Relaxed point defects in In2S2Se (P61)

Each is one defect in a periodic cell, named by the atoms that it adds and removes. Nearby atoms may have rearranged, and its site needn't be the most stable one. Unless it was free, the lattice is the bulk crystal's, which may come from another functional.

In in place of one Se atom (In37S36Se17, charge +1), loosely relaxed in r2SCAN:
90
Lattice="10.6491 6.1483 0 0 12.2965 0 0 0 19.2018" pbc="T T T"
Se 4.971 4.137 0.043
In 2.572 7.852 0.045
In 5.96 13.987 0.046
Se 1.344 10.195 0.061
S 8.353 5.565 0.437
S 1.236 5.734 0.384
S 4.563 12.001 0.495
In 7.914 10.18 2.091
S 9.594 8.289 2.337
In 4.884 4.014 2.682
S 2.714 8.04 2.709
In 1.333 10.096 2.699
S 6.32 14.302 2.714
Se 9.37 12.27 3.029
In 8.55 6.094 3.146
In 1.36 5.99 3.199
Se 5.918 6.341 3.19
In 4.896 12.305 3.225
Se 2.247 12.462 3.26
S 2.647 3.904 3.67
S 6.043 10.173 3.743
S 9.725 16.237 3.65
In 9.428 12.33 5.672
In 6.055 6.333 5.819
S 1.236 6.491 5.812
S 8.526 6.549 5.8
In 2.424 12.453 5.885
S 4.861 12.757 5.924
Se 8.102 14.49 6.348
In 2.52 4.425 6.415
In 5.99 10.587 6.416
In 9.634 16.664 6.355
Se 1.005 2.253 6.465
Se 4.557 8.353 6.47
S 8.441 10.427 6.85
S 4.978 4.397 6.892
S 1.425 10.457 6.889
In 8.227 14.545 8.959
In 1.182 2.286 9.08
S 2.171 4.546 9.12
In 4.733 8.418 9.08
S 5.68 10.695 9.134
S 9.223 16.798 9.052
In 4.609 4.463 9.639
In 8.123 10.548 9.552
In 1.011 10.576 9.607
Se 5.733 14.356 9.65
Se 2.222 8.221 9.7
Se 9.307 8.186 9.669
S 9.465 12.641 9.926
S 2.312 12.659 10.102
S 5.882 6.544 10.166
In 9.312 8.338 12.282
In 2.283 8.393 12.31
S 0.73 10.31 12.326
S 7.886 10.36 12.314
In 5.761 14.436 12.273
S 4.333 4.159 12.355
In 9.238 12.419 12.519
Se 1.191 6.048 12.806
In 2.076 12.348 12.815
Se 8.26 6.039 12.92
In 5.613 6.239 12.886
Se 4.726 12.122 12.87
S 0.88 2.193 13.341
S 8.024 14.444 13.278
S 4.476 8.401 13.42
In 1.185 6.079 15.411
In 8.154 5.957 15.545
S 2.173 11.849 15.488
In 4.637 12.122 15.509
S 5.707 5.786 15.592
S 9.376 11.914 15.607
In 8.049 14.023 15.939
In 1.086 1.725 15.997
Se 2.536 3.935 16.021
Se 9.597 16.146 16.09
In 4.685 7.98 16.176
Se 6.173 10.182 16.354
S 2.198 8.001 16.533
S 5.632 14.157 16.47
S 9.265 7.911 16.662
In 9.427 10.894 18.168
In 2.491 3.845 18.637
S 1.612 1.529 18.656
S 8.417 13.688 18.698
In 9.521 15.917 18.709
S 5.006 7.81 18.812
In 6.061 10.098 19.09
In 9.853 7.482 19.161

In in place of one Se atom (In37S36Se17, charge +3), loosely relaxed in r2SCAN:
90
Lattice="10.6491 6.1483 0 0 12.2965 0 0 0 19.2018" pbc="T T T"
Se 1.444 10.295 0.028
In 5.89 14.124 0.013
Se 4.818 4.239 0.052
S 0.97 5.736 0.259
S 4.792 11.947 0.424
S 8.323 5.595 0.485
S 9.711 8.168 2.505
S 2.755 7.983 2.554
In 4.816 4.028 2.686
In 1.399 10.087 2.657
S 6.293 14.343 2.66
Se 9.413 12.387 3.024
In 8.579 5.977 3.202
Se 5.953 6.292 3.205
In 5.031 12.258 3.168
Se 2.388 12.414 3.221
In 1.387 6.043 3.26
S 6.015 9.982 3.451
In 8.463 10.012 3.584
S 2.578 3.914 3.667
S 9.828 16.166 3.692
In 9.483 12.537 5.708
In 6.069 6.217 5.831
S 8.532 6.503 5.831
S 4.998 12.638 5.85
S 1.291 6.535 5.85
In 2.533 12.418 5.856
S 8.541 10.254 6.159
In 5.993 10.398 6.197
Se 1.059 2.187 6.443
In 2.507 4.401 6.431
Se 4.531 8.238 6.418
Se 8.044 14.548 6.371
In 9.696 16.662 6.413
S 4.965 4.299 6.877
S 1.488 10.461 6.91
S 5.755 10.627 8.919
In 4.719 8.363 9.036
In 8.181 14.566 8.993
In 1.169 2.289 9.062
S 2.14 4.555 9.111
S 9.253 16.78 9.071
In 4.578 4.437 9.632
Se 9.266 8.229 9.637
In 1.044 10.563 9.626
Se 2.216 8.189 9.697
Se 5.711 14.328 9.678
S 9.4 12.554 9.831
In 7.977 10.485 9.882
S 5.893 6.503 10.117
S 2.281 12.678 10.118
S 4.294 4.158 12.345
In 9.324 8.297 12.27
In 2.242 8.355 12.311
S 0.712 10.289 12.32
In 5.723 14.445 12.303
In 9.238 12.476 12.402
S 7.898 10.364 12.456
In 5.602 6.218 12.848
Se 4.679 12.134 12.841
In 2.033 12.342 12.815
Se 1.112 6.036 12.899
Se 8.248 6.036 12.93
S 8.013 14.41 13.308
S 0.864 2.194 13.352
S 4.454 8.373 13.36
In 1.112 6.008 15.52
S 2.134 11.863 15.51
In 4.582 12.17 15.466
S 5.681 5.765 15.568
In 8.113 6.023 15.561
In 1.02 1.728 16.011
Se 2.534 3.897 16.021
Se 6.176 10.172 15.993
S 9.347 11.882 16.01
In 8.059 14.064 15.961
Se 9.601 16.211 16.033
In 4.676 7.975 16.071
S 2.2 7.977 16.525
S 5.632 14.166 16.472
S 9.203 7.992 16.688
In 2.348 3.863 18.626
In 6.192 10.194 18.633
In 9.064 11.415 18.599
In 9.633 16.107 18.637
S 1.498 1.55 18.713
S 5.1 7.927 18.721
S 8.379 13.954 18.771
In 2.58 7.903 19.129
In 9.743 7.535 19.194

In in place of one Se atom (In37S36Se17, charge +5), relaxed in r2SCAN:
90
Lattice="10.6491 6.1483 0 0 12.2965 0 0 0 19.2018" pbc="T T T"
In 9.845 7.623 0
Se 1.515 10.038 0.074
S 8.767 13.945 0.114
S 1.234 5.61 0.382
S 8.389 5.715 0.472
S 4.694 12.155 0.521
In 2.611 7.711 0.607
S 9.756 8.275 2.49
In 4.912 4.039 2.664
S 6.406 14.356 2.65
In 1.391 10.239 2.753
S 2.819 8.158 3.037
In 8.608 6.115 3.224
Se 5.975 6.34 3.178
Se 9.619 12.46 3.197
Se 2.41 12.551 3.237
In 5.067 12.368 3.308
S 6.088 10.106 3.44
In 8.543 10.123 3.624
S 2.701 4.004 3.749
S 9.784 16.259 3.652
In 1.52 6.159 3.755
In 6.065 6.261 5.815
S 8.524 6.572 5.841
In 2.494 12.447 5.882
In 9.5 12.54 5.885
S 4.967 12.671 5.919
S 1.309 6.518 6.238
S 8.523 10.259 6.216
In 5.985 10.416 6.209
Se 8.001 14.579 6.286
Se 4.512 8.265 6.381
In 9.644 16.695 6.385
Se 1.042 2.218 6.479
In 2.575 4.346 6.58
S 1.44 10.464 6.863
S 5.031 4.349 6.953
S 5.682 10.625 8.923
In 8.085 14.569 8.895
In 4.666 8.358 8.995
S 9.183 16.766 9.045
In 1.149 2.246 9.105
S 2.15 4.491 9.208
Se 9.235 8.133 9.625
Se 2.158 8.191 9.62
In 0.975 10.552 9.569
S 9.325 12.479 9.559
Se 5.622 14.301 9.588
In 4.596 4.454 9.677
In 7.93 10.38 9.768
S 2.278 12.613 10.106
S 5.826 6.56 10.202
In 9.254 12.417 12.084
In 2.165 8.34 12.211
In 9.278 8.258 12.244
In 5.678 14.385 12.183
S 0.639 10.257 12.293
S 4.294 4.111 12.375
S 7.888 10.361 12.383
Se 1.127 5.882 12.477
Se 4.702 12.075 12.805
In 2.015 12.28 12.771
In 5.546 6.199 12.896
Se 8.173 6.052 13.033
S 8.088 14.435 12.962
S 0.825 2.126 13.326
S 4.266 8.284 13.467
In 1.097 5.735 15.007
In 4.6 12.155 15.395
In 8.086 14.117 15.444
S 2.16 11.814 15.474
S 5.579 5.736 15.643
In 8.004 6.128 15.656
Se 2.565 3.793 15.874
S 9.335 11.919 15.917
In 0.992 1.651 15.97
In 4.307 7.817 16.083
Se 9.497 16.244 16.064
Se 5.912 10.01 16.17
S 1.718 7.773 16.302
S 5.857 14.034 16.477
S 9.212 8.05 16.717
In 10.493 12.892 17.86
In 2.586 3.785 18.474
S 1.584 1.531 18.635
In 5.131 10.151 18.589
In 9.606 16.18 18.673
S 4.819 7.743 18.77
Se 5.015 4.169 19.197
In 6.173 14.068 19.168

In in place of one Se atom (In37S36Se17, charge -1), relaxed in r2SCAN:
90
Lattice="10.6491 6.1483 0 0 12.2965 0 0 0 19.2018" pbc="T T T"
Se 5.053 4.202 0.015
In 2.561 7.865 0.025
Se 1.377 10.22 0.047
In 6.047 14.044 0.031
In 9.947 8.183 0.349
S 1.272 5.719 0.352
S 8.565 5.961 0.549
S 4.679 12.03 0.457
In 8.135 9.846 2.197
In 4.949 4.036 2.645
S 2.745 8.03 2.697
In 1.349 10.076 2.665
S 6.367 14.313 2.714
Se 9.39 12.177 2.99
In 1.377 5.972 3.107
S 9.895 8.2 3.081
In 4.987 12.263 3.148
In 8.682 6.068 3.216
Se 6.02 6.319 3.222
Se 2.333 12.418 3.226
S 2.708 3.914 3.629
S 6.12 10.141 3.723
S 9.775 16.161 3.692
In 9.455 12.265 5.615
In 6.07 6.259 5.842
S 1.256 6.46 5.768
In 2.463 12.432 5.84
S 4.9 12.717 5.894
S 8.513 6.45 5.953
Se 1.012 2.214 6.431
In 2.51 4.392 6.36
Se 4.563 8.303 6.431
In 6.014 10.533 6.356
Se 8.139 14.413 6.374
In 9.649 16.59 6.386
S 4.953 4.325 6.872
S 8.455 10.415 6.866
S 1.447 10.467 6.905
In 1.145 2.278 9.042
In 4.682 8.403 9.037
In 8.228 14.484 8.988
S 2.131 4.54 9.075
S 5.647 10.668 9.085
S 9.224 16.736 9.071
In 4.567 4.439 9.595
Se 9.276 8.183 9.638
In 8.081 10.541 9.581
In 1.009 10.583 9.611
Se 5.715 14.346 9.641
Se 2.17 8.208 9.657
S 9.402 12.61 10.041
S 5.834 6.525 10.1
S 2.283 12.674 10.096
S 4.269 4.166 12.304
In 9.285 8.308 12.26
In 2.21 8.352 12.274
S 0.71 10.316 12.309
S 7.817 10.303 12.299
In 5.723 14.463 12.266
In 9.142 12.369 12.723
Se 1.14 6.023 12.783
Se 8.198 6.007 12.811
In 5.553 6.242 12.844
Se 4.669 12.16 12.841
In 2.023 12.374 12.833
S 0.836 2.204 13.32
S 4.409 8.397 13.333
S 7.964 14.5 13.279
In 1.135 6.042 15.4
In 8.142 6.108 15.439
S 5.689 5.827 15.521
S 2.136 11.895 15.496
S 9.3 11.99 15.469
In 4.598 12.152 15.489
Se 2.506 3.916 15.987
In 8.07 14.132 15.989
In 1.006 1.726 16.116
In 4.611 7.988 16.148
Se 9.564 16.301 16.061
Se 6.064 10.157 16.181
S 2.131 7.984 16.493
S 9.215 8.028 16.502
S 5.63 14.162 16.469
In 9.066 10.733 18.161
In 2.566 3.842 18.61
S 1.676 1.555 18.731
S 8.495 13.964 18.682
In 9.493 16.267 18.695
S 4.99 7.896 18.761
In 6.234 10.16 19.003

In in place of one Se atom (In37S36Se17, charge -3), loosely relaxed in r2SCAN:
90
Lattice="10.6491 6.1483 0 0 12.2965 0 0 0 19.2018" pbc="T T T"
Se 4.916 4.015 0.016
In 2.495 7.801 0.027
Se 1.3 10.156 0.044
In 5.96 13.884 0.042
In 9.559 8.121 0.09
S 8.343 5.796 0.526
S 4.751 11.812 0.498
S 1.316 5.672 0.58
In 8.425 10.374 2.182
In 4.978 4.002 2.642
S 2.875 8.196 2.728
In 1.341 10.135 2.666
S 6.376 14.273 2.716
S 9.898 8.289 2.859
In 5.033 12.181 3.112
In 8.695 6.211 3.155
Se 6.01 6.308 3.223
Se 2.385 12.46 3.211
In 1.575 6.16 3.328
Se 9.663 12.636 3.308
S 2.768 3.996 3.739
S 9.769 16.306 3.717
S 6.369 10.227 3.794
In 6.08 6.295 5.833
In 2.496 12.448 5.82
In 9.679 12.476 5.854
S 4.916 12.76 5.919
S 1.504 6.541 6.018
S 8.511 6.579 5.962
In 6.127 10.615 6.348
Se 1.039 2.224 6.431
In 2.603 4.361 6.426
Se 4.626 8.379 6.395
In 9.627 16.715 6.388
Se 8.16 14.521 6.473
S 5.049 4.341 6.925
S 1.431 10.495 6.877
S 8.575 10.569 6.954
In 1.151 2.231 9.048
In 4.693 8.41 8.991
S 2.154 4.485 9.115
S 5.692 10.662 9.072
In 8.245 14.582 9.073
S 9.243 16.833 9.113
In 4.587 4.428 9.617
Se 2.175 8.176 9.602
Se 9.289 8.182 9.641
In 1.031 10.56 9.583
In 8.13 10.568 9.599
Se 5.731 14.342 9.668
S 5.831 6.534 10.082
S 2.333 12.63 10.053
S 9.38 12.681 10.124
In 2.17 8.259 12.227
S 4.231 4.152 12.283
In 9.277 8.242 12.286
S 7.808 10.241 12.266
S 0.707 10.259 12.258
In 5.663 14.434 12.297
Se 8.181 5.912 12.71
Se 1.092 5.961 12.786
In 5.543 6.215 12.821
Se 4.66 12.106 12.815
In 2.023 12.315 12.799
In 9.079 12.338 12.803
S 0.886 2.176 13.211
S 4.355 8.344 13.292
S 7.892 14.497 13.307
In 8.131 5.984 15.349
S 5.665 5.737 15.438
In 1.013 5.976 15.412
S 2.079 11.837 15.433
S 9.184 11.914 15.441
In 4.551 12.006 15.479
Se 2.419 3.895 16.033
Se 5.998 9.998 16.038
In 7.994 14.058 16.015
In 0.95 1.672 16.08
In 4.515 7.871 16.123
S 9.143 8.026 16.13
Se 9.523 16.21 16.064
S 2.021 7.929 16.456
S 5.546 14.037 16.46
In 9.082 10.9 18.521
S 1.49 1.462 18.646
In 2.387 3.734 18.675
S 4.858 7.65 18.677
S 8.412 13.906 18.675
In 9.402 16.187 18.722
In 6.393 9.823 18.906

In in place of one Se atom (In37S36Se17, charge +2, atomic moments summing to 0.6 μB), relaxed in r2SCAN:
90
Lattice="10.6491 6.1483 0 0 12.2965 0 0 0 19.2018" pbc="T T T"
Se 4.93 4.214 0.038
Se 1.376 10.254 0.033
In 5.966 14.083 0.021
S 1.112 5.72 0.306
S 4.646 12.031 0.415
S 8.414 5.837 0.464
S 2.764 8.034 2.617
S 9.8 8.21 2.645
In 4.867 4.017 2.666
In 1.365 10.094 2.653
S 6.325 14.319 2.694
Se 9.44 12.393 3.023
In 8.594 6.033 3.145
In 4.982 12.27 3.122
In 1.425 6.044 3.218
Se 5.957 6.303 3.199
Se 2.34 12.431 3.225
S 6.024 10.019 3.438
In 8.477 10.026 3.604
S 2.631 3.925 3.669
S 9.785 16.191 3.672
In 9.509 12.542 5.694
In 6.067 6.223 5.817
S 1.312 6.525 5.843
S 8.519 6.516 5.834
In 2.501 12.415 5.847
S 4.96 12.646 5.838
S 8.518 10.289 6.181
In 5.976 10.42 6.181
Se 1.048 2.198 6.443
In 2.52 4.395 6.419
Se 4.526 8.25 6.394
Se 8.048 14.537 6.371
In 9.67 16.671 6.381
S 4.974 4.307 6.888
S 1.461 10.455 6.898
S 5.742 10.635 8.92
In 4.706 8.37 9.01
In 8.188 14.557 8.989
In 1.159 2.289 9.062
S 2.146 4.546 9.105
S 9.24 16.777 9.06
In 4.583 4.438 9.633
Se 9.257 8.23 9.637
In 1.029 10.565 9.615
Se 2.206 8.193 9.688
Se 5.721 14.33 9.686
S 9.392 12.544 9.841
In 7.959 10.478 9.892
S 5.874 6.52 10.109
S 2.277 12.671 10.098
S 4.301 4.155 12.334
In 2.227 8.347 12.309
In 9.324 8.269 12.279
S 0.707 10.291 12.309
In 5.739 14.443 12.316
In 9.226 12.462 12.413
S 7.893 10.338 12.459
Se 4.679 12.135 12.83
In 2.034 12.341 12.815
Se 1.096 6.031 12.913
Se 8.236 5.989 12.868
In 5.592 6.223 12.856
S 0.881 2.199 13.313
S 4.436 8.374 13.349
S 8.01 14.371 13.356
S 5.692 5.772 15.542
In 1.102 5.981 15.547
In 8.139 5.986 15.504
S 2.132 11.858 15.489
In 4.583 12.149 15.463
In 1.03 1.722 16.018
Se 2.562 3.886 15.995
Se 6.125 10.148 16.032
S 9.347 11.783 16.05
In 4.644 7.959 16.097
In 8.089 13.98 16.061
Se 9.572 16.167 16.072
S 2.163 7.974 16.505
S 9.219 7.966 16.533
S 5.649 14.133 16.473
In 2.457 3.84 18.611
In 9.121 11.031 18.598
S 1.527 1.566 18.701
S 5.02 7.933 18.736
In 6.088 10.232 18.712
In 9.526 16.169 18.687
S 8.447 13.874 18.805
In 2.535 7.88 19.157
In 9.745 7.963 19.196

In in place of one Se atom (In37S36Se17, charge +4, atomic moments summing to 0.7 μB), relaxed in r2SCAN:
90
Lattice="10.6491 6.1483 0 0 12.2965 0 0 0 19.2018" pbc="T T T"
Se 4.946 4.204 0.028
In 6.042 14.103 0
Se 1.465 10.065 0.067
S 8.519 13.928 0.122
S 1.248 5.627 0.459
S 8.379 5.686 0.481
In 2.636 7.728 0.489
S 4.633 12.135 0.539
S 9.688 8.274 2.46
In 4.846 4.054 2.698
In 1.379 10.202 2.725
S 6.298 14.373 2.74
S 2.806 8.127 2.964
In 8.586 6.084 3.205
Se 5.952 6.344 3.182
Se 9.545 12.469 3.178
Se 2.352 12.528 3.256
In 5.003 12.374 3.35
S 6.035 10.112 3.473
In 8.491 10.127 3.609
In 1.467 6.149 3.664
S 9.78 16.241 3.665
S 2.637 3.992 3.767
In 6.053 6.25 5.812
S 8.512 6.561 5.834
In 2.456 12.435 5.896
In 9.491 12.54 5.857
S 4.926 12.658 5.966
S 1.298 6.526 6.17
S 8.504 10.262 6.212
In 5.961 10.413 6.231
Se 7.994 14.563 6.326
Se 4.501 8.252 6.39
In 9.63 16.688 6.388
Se 1.008 2.209 6.48
In 2.545 4.352 6.543
S 5.006 4.328 6.924
S 1.421 10.446 6.882
In 8.107 14.56 8.931
In 4.685 8.335 9.002
S 5.694 10.613 8.954
In 1.145 2.246 9.098
S 9.202 16.759 9.066
S 2.155 4.491 9.182
In 4.603 4.419 9.644
Se 9.237 8.137 9.622
Se 2.179 8.152 9.623
In 0.995 10.518 9.59
S 9.342 12.487 9.636
Se 5.639 14.267 9.59
In 7.942 10.39 9.809
S 5.877 6.506 10.127
S 2.264 12.61 10.104
In 2.248 8.326 12.219
In 9.306 8.261 12.248
In 9.29 12.415 12.161
In 5.69 14.385 12.187
S 0.69 10.224 12.313
S 4.312 4.115 12.354
S 7.907 10.355 12.405
Se 1.174 5.903 12.545
In 5.625 6.175 12.833
Se 4.709 12.076 12.801
In 2.025 12.276 12.775
Se 8.255 6.017 12.988
S 8.083 14.428 12.994
S 0.853 2.132 13.323
S 4.445 8.332 13.299
In 1.159 5.842 15.096
In 4.617 12.179 15.394
S 2.173 11.84 15.478
In 8.082 14.079 15.478
S 5.649 5.744 15.578
In 8.076 6.066 15.62
Se 2.566 3.82 15.915
In 4.451 7.88 15.941
S 9.368 11.922 15.866
In 1.01 1.684 15.98
Se 9.519 16.196 16.096
Se 6.011 10.08 16.157
S 1.982 7.827 16.308
S 5.814 14.081 16.45
S 9.214 8.028 16.693
In 10.46 13.052 17.905
In 2.516 3.811 18.517
In 5.175 10.179 18.571
S 1.564 1.528 18.659
In 9.546 16.081 18.716
S 4.899 7.787 18.758
In 9.823 7.593 19.18

In in place of one Se atom (In37S36Se17, charge -2, atomic moments summing to 0.6 μB), loosely relaxed in r2SCAN:
90
Lattice="10.6491 6.1483 0 0 12.2965 0 0 0 19.2018" pbc="T T T"
Se 5.047 4.152 0.015
In 2.556 7.852 0.033
In 6.037 13.991 0.049
Se 1.352 10.202 0.05
In 9.887 8.175 0.309
S 1.324 5.707 0.457
S 8.514 5.913 0.549
S 4.727 11.953 0.486
In 8.191 10.003 2.226
In 4.962 4.014 2.652
S 2.803 8.103 2.723
In 1.341 10.095 2.671
S 6.371 14.288 2.744
S 9.896 8.221 3.057
In 4.986 12.235 3.148
Se 9.488 12.332 3.116
In 1.447 6.051 3.194
In 8.685 6.114 3.185
Se 6.011 6.307 3.239
Se 2.334 12.437 3.23
S 2.73 3.946 3.68
S 9.769 16.208 3.718
S 6.147 10.162 3.809
In 9.524 12.339 5.692
In 2.454 12.444 5.836
In 6.067 6.271 5.85
S 1.339 6.488 5.882
S 4.878 12.754 5.948
S 8.503 6.485 5.982
Se 1.001 2.222 6.441
In 2.538 4.378 6.383
In 6.01 10.563 6.357
Se 8.131 14.447 6.418
In 9.629 16.625 6.391
Se 4.557 8.305 6.454
S 4.981 4.325 6.897
S 1.427 10.482 6.9
S 8.463 10.485 6.908
In 1.138 2.267 9.046
In 4.67 8.39 9.041
In 8.235 14.516 9.015
S 2.14 4.52 9.102
S 5.642 10.652 9.099
S 9.221 16.77 9.101
In 4.576 4.429 9.599
Se 2.152 8.195 9.63
Se 9.271 8.179 9.635
In 8.085 10.549 9.573
In 1.008 10.576 9.599
Se 5.724 14.341 9.644
S 5.84 6.517 10.088
S 9.389 12.631 10.067
S 2.29 12.661 10.067
S 4.259 4.161 12.289
In 2.198 8.323 12.25
In 9.281 8.301 12.263
S 0.714 10.301 12.282
S 7.814 10.297 12.272
In 5.709 14.464 12.27
In 9.135 12.368 12.742
Se 1.141 6.001 12.751
Se 8.2 5.988 12.76
In 5.557 6.23 12.828
Se 4.658 12.163 12.797
In 2.018 12.37 12.807
S 0.859 2.217 13.256
S 4.401 8.38 13.275
S 7.948 14.514 13.26
In 1.094 6.018 15.379
In 8.155 6.069 15.4
S 2.119 11.899 15.444
S 9.257 11.969 15.416
S 5.693 5.818 15.473
In 4.588 12.105 15.455
Se 2.492 3.919 15.98
Se 6.046 10.097 16.011
In 8.054 14.108 15.987
In 0.997 1.72 16.119
In 4.575 7.968 16.13
Se 9.56 16.271 16.055
S 9.196 8.03 16.368
S 2.088 7.965 16.455
S 5.612 14.111 16.459
In 9.062 10.749 18.302
In 2.548 3.826 18.616
S 1.676 1.533 18.69
S 4.952 7.838 18.709
S 8.479 13.947 18.676
In 9.461 16.247 18.705
In 6.308 10.077 18.894
